Relaxed structures: P-6m2 InSe(0001) on P63/mmc ScAl3C3(0001)

3 cells of InSe(0001) on 4 of ScAl3C3(0001), with [1-100] along [11-20]; the film is strained by −4.1% and −4.1% in the plane and +2.8% along its normal. The learned potential PET-MAD placed the film on the substrate, for up to three pairs of terminations. DFT then relaxed up to 6 Å on each side of the interface, with the rest of the substrate held and the rest of the film rigid, and the same atoms of each slab alone.

The strained slab of P-6m2 InSe(0001) alone (24 In and 24 Se atoms), relaxed in r2SCAN+rVV10:
48
Lattice="-6.6849 0 0 3.3425 -5.7893 0 0 0 44.8" pbc="T T F"
Se -1.547 -4.684 6.641
Se -4.891 -2.756 6.64
Se -1.55 -0.825 6.64
In -3.777 -4.686 7.998
In -0.434 -2.755 7.997
In -3.777 -0.827 7.998
In -3.773 -4.683 10.773
In -0.431 -2.752 10.773
In -3.773 -0.824 10.773
Se -1.545 -4.682 12.127
Se -4.888 -2.753 12.127
Se -1.545 -0.823 12.127
Se -3.769 -4.676 15.316
Se -0.427 -2.746 15.316
Se -3.769 -0.816 15.316
In 0.687 -4.676 16.673
In -2.656 -2.746 16.673
In -5.998 -0.816 16.673
In 0.684 -4.68 19.45
In -2.659 -2.75 19.45
In -6.001 -0.82 19.45
Se -3.773 -4.679 20.807
Se -0.431 -2.749 20.807
Se -3.773 -0.82 20.807
Se -1.541 -4.679 23.997
Se -4.883 -2.75 23.997
Se -1.541 -0.82 23.997
In -3.77 -4.679 25.353
In -0.427 -2.749 25.353
In -3.77 -0.82 25.353
In -3.773 -4.683 28.129
In -0.431 -2.753 28.129
In -3.773 -0.824 28.129
Se -1.545 -4.682 29.485
Se -4.888 -2.753 29.485
Se -1.545 -0.823 29.485
Se -3.769 -4.676 32.674
Se -0.427 -2.746 32.674
Se -3.769 -0.816 32.674
In 0.687 -4.676 34.031
In -2.656 -2.746 34.031
In -5.998 -0.816 34.031
In 0.684 -4.68 36.804
In -2.658 -2.75 36.804
In -6.001 -0.82 36.804
Se -3.772 -4.681 38.16
Se -0.43 -2.751 38.16
Se -3.772 -0.821 38.16
